Relaxed crystal structures

MoTe2 (P21/m), relaxed in r2SCAN+rVV10:
{"group": "P2_1/m", "cell": {"a": 6.322, "b": 3.494, "c": 14.17, "beta": 92.65}, "sites": [["Mo", "2e", 0.1791, 0.25, 0.4929], ["Mo", "2e", 0.6807, 0.25, 0.0074], ["Te", "2e", 0.0838, 0.25, 0.1022], ["Te", "2e", 0.4078, 0.25, 0.8548], ["Te", "2e", 0.5615, 0.25, 0.3977], ["Te", "2e", 0.9356, 0.25, 0.6451]]}

ZnAl2Te4 (I-42m), relaxed in r2SCAN+rVV10:
{"group": "I-42m", "cell": {"a": 5.953, "c": 12.262}, "sites": [["Zn", "2a", 0, 0, 0], ["Al", "4c", 0, 0.5, 0], ["Te", "8i", 0.2525, 0.2525, 0.132]]}

AuAlSiTe4 (C2), relaxed in r2SCAN+rVV10:
{"group": "I2", "cell": {"a": 6.919, "b": 6.579, "c": 9.627, "beta": 90.24}, "sites": [["Al", "2a", 0, 0, 0], ["Si", "2a", 0, 0.5215, 0], ["Au", "2b", 0.5, 0.2649, 0], ["Te", "4c", 0.1933, 0.2712, 0.1541], ["Te", "4c", 0.7731, 0.748, 0.1282]]}

AuAlTe2 (Ibam), relaxed in r2SCAN+rVV10:
{"group": "Ibam", "cell": {"a": 7.119, "b": 9.928, "c": 6.623}, "sites": [["Al", "4a", 0, 0, 0.25], ["Au", "4d", 0.5, 0, 0], ["Te", "8j", 0.2004, 0.1504, 0]]}

AuAlSiTe4 (C2), relaxed in r2SCAN:
{"group": "I2", "cell": {"a": 6.981, "b": 6.62, "c": 10.139, "beta": 89.8}, "sites": [["Al", "2a", 0, 0, 0], ["Si", "2a", 0, 0.5222, 0], ["Au", "2b", 0.5, 0.2666, 0], ["Te", "4c", 0.1925, 0.272, 0.1444], ["Te", "4c", 0.7799, 0.7482, 0.1263]]}

HgAl2Te4 (C2/m), relaxed in r2SCAN+rVV10:
{"group": "C2/m", "cell": {"a": 11.558, "b": 6.74, "c": 7.194, "beta": 126.68}, "sites": [["Hg", "2a", 0, 0, 0], ["Al", "4h", 0, 0.2625, 0.5], ["Te", "4i", 0.1622, 0, 0.8447], ["Te", "4i", 0.3543, 0, 0.5729]]}

CdAl2Te4 (I222), relaxed in r2SCAN+rVV10:
{"group": "I222", "cell": {"a": 6.328, "b": 6.537, "c": 11.189}, "sites": [["Cd", "2a", 0, 0, 0], ["Al", "2c", 0, 0, 0.5], ["Al", "2d", 0, 0.5, 0], ["Te", "8k", 0.2494, 0.2199, 0.6387]]}

HgIn2Te4 (C2/m), relaxed in r2SCAN+rVV10:
{"group": "I2/m", "cell": {"a": 7.379, "b": 7.236, "c": 9.121, "beta": 92.21}, "sites": [["Hg", "2a", 0, 0, 0], ["In", "4h", 0.5, 0.2588, 0], ["Te", "4i", 0.3054, 0, 0.1726], ["Te", "4i", 0.7266, 0.5, 0.1587]]}

HgAl2Te4 (Cmce), relaxed in r2SCAN+rVV10:
{"group": "Cmce", "cell": {"a": 11.709, "b": 12.217, "c": 6.581}, "sites": [["Hg", "4a", 0, 0, 0], ["Al", "8d", 0.3537, 0, 0], ["Te", "8e", 0.25, 0.1296, 0.25], ["Te", "8f", 0, 0.138, 0.684]]}

HgAl2PoTe3 (Cm), relaxed in r2SCAN+rVV10:
{"group": "Im", "cell": {"a": 7.266, "b": 6.789, "c": 9.311, "beta": 92.41}, "sites": [["Hg", "2a", 0, 0, 0], ["Al", "4b", 0.5081, 0.2633, -0.0081], ["Po", "2a", 0.3267, 0, 0.1656], ["Te", "2a", 0.6862, 0, 0.8316], ["Te", "2a", 0.7269, 0.5, 0.1361], ["Te", "2a", 0.2911, 0.5, 0.8449]]}

HgAl2PoTe3 (Cm), relaxed in r2SCAN+rVV10:
{"group": "Im", "cell": {"a": 7.186, "b": 6.751, "c": 9.476, "beta": 90.36}, "sites": [["Hg", "2a", 0, 0, 0], ["Al", "4b", 0.452, 0.2585, 0.0718], ["Te", "2a", 0.2523, 0, 0.2211], ["Te", "2a", 0.6356, 0, 0.9092], ["Po", "2a", 0.6923, 0.5, 0.2121], ["Te", "2a", 0.2375, 0.5, 0.932]]}

HgGa2Te4 (C2/m), relaxed in r2SCAN+rVV10:
{"group": "I2/m", "cell": {"a": 7.23, "b": 6.752, "c": 9.042, "beta": 91.87}, "sites": [["Hg", "2a", 0, 0, 0], ["Ga", "4h", 0.5, 0.2599, 0], ["Te", "4i", 0.3173, 0, 0.1664], ["Te", "4i", 0.7172, 0.5, 0.1492]]}

HgGa2Te4 (Cmce), relaxed in r2SCAN+rVV10:
{"group": "Cmce", "cell": {"a": 11.934, "b": 11.714, "c": 6.577}, "sites": [["Hg", "4a", 0, 0, 0], ["Ga", "8d", 0.3519, 0, 0], ["Te", "8e", 0.25, 0.1353, 0.25], ["Te", "8f", 0, 0.1413, 0.6813]]}

Hg2Al4Po3Te5 (Pm), relaxed in r2SCAN+rVV10:
{"group": "Pm", "cell": {"a": 7.308, "b": 6.812, "c": 9.338, "beta": 92.44}, "sites": [["Hg", "1a", 0, 0, 0], ["Al", "2c", 0.5069, 0.263, -0.0358], ["Po", "1a", 0.3431, 0, 0.145], ["Po", "1a", 0.7027, 0, 0.801], ["Te", "1b", 0.7315, 0.5, 0.1079], ["Te", "1b", 0.2911, 0.5, 0.8219], ["Hg", "1b", 0.5513, 0.5, 0.4028], ["Al", "2c", 0.0307, 0.7614, 0.466], ["Po", "1b", 0.8255, 0.5, 0.6223], ["Te", "1b", 0.1941, 0.5, 0.2989], ["Te", "1a", 0.2421, 0, 0.6112], ["Te", "1a", 0.8131, 0, 0.3184]]}

HgAl2Te4 (P21/m), relaxed in r2SCAN+rVV10:
{"group": "P2_1/m", "cell": {"a": 7.205, "b": 6.736, "c": 9.311, "beta": 91.67}, "sites": [["Hg", "2e", 0.2173, 0.25, 0.3081], ["Al", "4f", 0.2617, 0.0099, 0.7534], ["Te", "2e", 0.0375, 0.25, 0.608], ["Te", "2e", 0.4768, 0.25, 0.8952], ["Te", "2e", 0.572, 0.25, 0.4179], ["Te", "2e", 0.9433, 0.25, 0.1002]]}

HgAl2Te4 (C2/m), relaxed in r2SCAN:
{"group": "I2/m", "cell": {"a": 7.29, "b": 6.772, "c": 9.609, "beta": 92.5}, "sites": [["Hg", "2a", 0, 0, 0], ["Al", "4h", 0.5, 0.2637, 0], ["Te", "4i", 0.318, 0, 0.1536], ["Te", "4i", 0.7114, 0.5, 0.1465]]}
